Relaxed structures: P4/nmm TaMoN(001) on Fm-3m PbS(100)

2 cells of TaMoN(001) on 1 of PbS(100), with [1-10] along [011]; the film is strained by −3.2% and −3.2% in the plane and +2.4% along its normal. The learned potential PET-MAD placed the film on the substrate, for up to three pairs of terminations. DFT then relaxed up to 6 Å on each side of the interface, with the rest of the substrate held and the rest of the film rigid, and the same atoms of each slab alone.

The interface (8 Mo, 8 N, 8 Pb, 8 S and 8 Ta atoms), relaxed in r2SCAN+rVV10:
40
Lattice="4.2033 0 0 0 4.2033 0 0 0 50.4" pbc="T T F"
Pb 2.106 2.104 6.528
S 0.006 0.008 6.575
S 2.107 2.099 9.306
Pb 0.003 4.201 9.349
S 0 0 12.459
Pb 2.102 2.102 12.459
Pb 0 0 15.431
S 2.102 2.102 15.431
S 0 0 18.403
Pb 2.102 2.102 18.403
Pb 0 0 21.375
S 2.102 2.102 21.375
Pb 2.096 2.113 24.287
S 0 0.022 24.42
Pb 4.189 4.174 27.203
S 2.116 2.151 27.369
N 2.124 0.064 29.916
N 0.022 2.167 29.916
Ta 2.123 2.166 30.098
Ta 0.023 0.066 30.251
Mo 2.124 0.065 32.124
Mo 0.022 2.167 32.124
Mo 0.022 0.065 33.678
Mo 2.124 2.167 33.681
Ta 2.124 0.066 35.545
Ta 0.022 2.167 35.545
N 0.022 0.066 35.905
N 2.123 2.167 35.905
N 2.124 0.066 37.843
N 0.022 2.168 37.843
Ta 0.022 0.066 38.2
Ta 2.124 2.167 38.2
Mo 2.12 0.064 40.048
Mo 0.019 2.165 40.048
Mo 0.019 0.064 41.606
Mo 2.121 2.165 41.606
Ta 2.122 0.065 43.495
Ta 0.021 2.167 43.495
N 0.021 0.064 43.863
N 2.122 2.166 43.863

The strained slab of P4/nmm TaMoN(001) alone (8 Mo, 8 N and 8 Ta atoms), relaxed in r2SCAN+rVV10:
24
Lattice="4.2033 0 0 0 4.2033 0 0 0 28" pbc="T T F"
N 2.126 0.078 6.994
N 0.024 2.179 6.994
Ta 0.024 0.077 7.374
Ta 2.126 2.179 7.374
Mo 2.127 0.078 9.255
Mo 0.025 2.179 9.255
Mo 0.025 0.078 10.808
Mo 2.127 2.179 10.807
Ta 2.126 0.077 12.669
Ta 0.024 2.179 12.669
N 0.024 0.077 13.03
N 2.125 2.179 13.03
N 2.126 0.077 14.968
N 0.024 2.179 14.968
Ta 0.024 0.077 15.325
Ta 2.126 2.179 15.325
Mo 2.122 0.075 17.173
Mo 0.021 2.176 17.173
Mo 0.021 0.075 18.73
Mo 2.123 2.176 18.73
Ta 2.124 0.076 20.62
Ta 0.023 2.178 20.62
N 0.023 0.075 20.988
N 2.124 2.177 20.988
